Relaxed structures: Im-3m Li(110) on P6222 TaGe2(0001)

10 cells of Li(110) on 4 of TaGe2(0001), with [1-10] along [11-20]; the film is strained by +0.7% and −1.3% in the plane and +0.6% along its normal. The learned potential PET-MAD placed the film on the substrate, for up to three pairs of terminations. DFT then relaxed up to 6 Å on each side of the interface, with the rest of the substrate held and the rest of the film rigid, and the same atoms of each slab alone.

The interface (Ge48Li50Ta24), relaxed in r2SCAN+rVV10:
122
Lattice="4.9481 0 0 0 17.1407 0 0 0 38.4" pbc="T T F"
Ge 3.684 0.716 7.604
Ge 3.75 3.585 7.602
Ge 1.21 5.001 7.604
Ge 1.276 7.87 7.602
Ge 3.684 9.287 7.604
Ge 3.75 12.155 7.602
Ge 1.21 13.572 7.604
Ge 1.276 16.44 7.602
Ta 1.244 2.143 7.857
Ta 3.718 6.428 7.857
Ta 1.244 10.714 7.857
Ta 3.718 14.999 7.857
Ge 1.22 0.669 9.94
Ta 3.712 2.143 9.942
Ge 1.258 3.618 9.94
Ge 3.694 4.954 9.94
Ta 1.238 6.428 9.942
Ge 3.732 7.903 9.94
Ge 1.22 9.239 9.94
Ta 3.712 10.713 9.942
Ge 1.258 12.188 9.94
Ge 3.694 13.524 9.94
Ta 1.238 14.998 9.942
Ge 3.732 16.473 9.94
Ta 2.474 0 12.17
Ge 0 1.402 12.17
Ge 2.474 2.883 12.17
Ta 0 4.285 12.17
Ge 2.474 5.687 12.17
Ge 0 7.168 12.17
Ta 2.474 8.57 12.17
Ge 0 9.973 12.17
Ge 2.474 11.453 12.17
Ta 0 12.855 12.17
Ge 2.474 14.258 12.17
Ge 0 15.739 12.17
Ge 3.727 0.682 14.435
Ta 1.236 2.143 14.412
Ge 3.693 3.604 14.434
Ge 1.236 4.988 14.446
Ta 3.7 6.437 14.406
Ge 1.216 7.877 14.449
Ge 3.717 9.253 14.433
Ta 1.236 10.714 14.403
Ge 3.703 12.174 14.434
Ge 1.257 13.55 14.45
Ta 3.72 14.99 14.408
Ge 1.236 16.439 14.446
Ta 3.709 2.143 16.648
Ta 3.708 10.713 16.64
Ge 1.184 0.712 16.691
Ge 1.286 3.575 16.69
Ge 3.608 5.014 16.683
Ta 1.202 6.428 16.713
Ge 3.751 7.851 16.71
Ge 1.147 9.291 16.687
Ge 1.322 12.136 16.69
Ge 3.667 13.575 16.712
Ta 1.268 14.999 16.714
Ge 3.809 16.413 16.685
Ta 2.539 0.005 18.75
Ta 4.877 4.282 18.747
Ta 2.408 8.568 18.776
Ta 0.059 12.858 18.78
Ge 0.01 1.531 19.03
Ge 2.456 2.757 19.027
Ge 4.862 10.053 19.031
Ge 2.558 11.369 19.037
Ge 4.912 7.116 19.134
Ge 2.501 14.311 19.134
Ge 2.332 5.715 19.151
Ge 0.134 15.714 19.151
Li 0.814 0.247 21.103
Li 1.637 4.041 21.099
Li 3.954 5.81 21.131
Li 4.14 8.788 21.117
Li 1.23 10.705 21.073
Li 3.257 12.643 21.117
Li 3.458 15.608 21.128
Li 3.713 2.163 21.196
Li 1.5 7.104 21.267
Li 0.963 14.338 21.267
Li 3.548 10.696 23.537
Li 3.468 0.362 23.56
Li 1.082 2.16 23.613
Li 3.621 3.938 23.616
Li 1.154 8.963 23.634
Li 0.997 12.452 23.581
Li 1.117 5.541 23.705
Li 3.608 7.294 23.702
Li 3.486 14.137 23.716
Li 1.004 15.89 23.729
Li 0.991 0.431 26.131
Li 3.465 2.145 26.131
Li 0.991 3.859 26.131
Li 3.465 5.573 26.131
Li 0.991 7.287 26.131
Li 3.465 9.001 26.131
Li 0.991 10.715 26.131
Li 3.465 12.429 26.131
Li 0.991 14.143 26.131
Li 3.465 15.857 26.131
Li 3.462 0.434 28.558
Li 0.989 2.148 28.558
Li 3.462 3.862 28.558
Li 0.989 5.576 28.558
Li 3.462 7.29 28.558
Li 0.989 9.004 28.558
Li 3.462 10.718 28.558
Li 0.989 12.432 28.558
Li 3.462 14.146 28.558
Li 0.989 15.86 28.558
Li 0.981 0.435 30.932
Li 3.455 2.15 30.932
Li 0.981 3.864 30.932
Li 3.455 5.578 30.932
Li 0.981 7.292 30.932
Li 3.455 9.006 30.932
Li 0.981 10.72 30.932
Li 3.455 12.434 30.932
Li 0.981 14.148 30.932
Li 3.455 15.862 30.932

The strained slab of Im-3m Li(110) alone (Li50), relaxed in r2SCAN+rVV10:
50
Lattice="4.9481 0 0 0 17.1407 0 0 0 23.04" pbc="T T F"
Li 0.951 0.432 6.721
Li 3.425 2.146 6.721
Li 0.951 3.86 6.721
Li 3.425 5.574 6.721
Li 0.951 7.288 6.721
Li 3.425 9.002 6.721
Li 0.951 10.716 6.721
Li 3.425 12.43 6.721
Li 0.951 14.144 6.721
Li 3.425 15.858 6.721
Li 3.433 0.43 9.094
Li 0.959 2.144 9.094
Li 3.433 3.858 9.094
Li 0.959 5.572 9.094
Li 3.433 7.286 9.094
Li 0.959 9 9.094
Li 3.433 10.714 9.094
Li 0.959 12.428 9.094
Li 3.433 14.143 9.094
Li 0.959 15.857 9.094
Li 0.962 0.426 11.517
Li 3.436 2.14 11.517
Li 0.962 3.854 11.517
Li 3.436 5.568 11.517
Li 0.962 7.282 11.517
Li 3.436 8.997 11.517
Li 0.962 10.711 11.517
Li 3.436 12.425 11.517
Li 0.962 14.139 11.517
Li 3.436 15.853 11.517
Li 3.434 0.429 13.945
Li 0.96 2.143 13.945
Li 3.434 3.857 13.945
Li 0.96 5.571 13.945
Li 3.434 7.285 13.945
Li 0.96 9 13.945
Li 3.434 10.714 13.945
Li 0.96 12.428 13.945
Li 3.434 14.142 13.945
Li 0.96 15.856 13.945
Li 0.952 0.431 16.319
Li 3.426 2.145 16.319
Li 0.952 3.859 16.319
Li 3.426 5.573 16.319
Li 0.952 7.287 16.319
Li 3.426 9.001 16.319
Li 0.952 10.715 16.319
Li 3.426 12.43 16.319
Li 0.952 14.143 16.319
Li 3.426 15.858 16.319
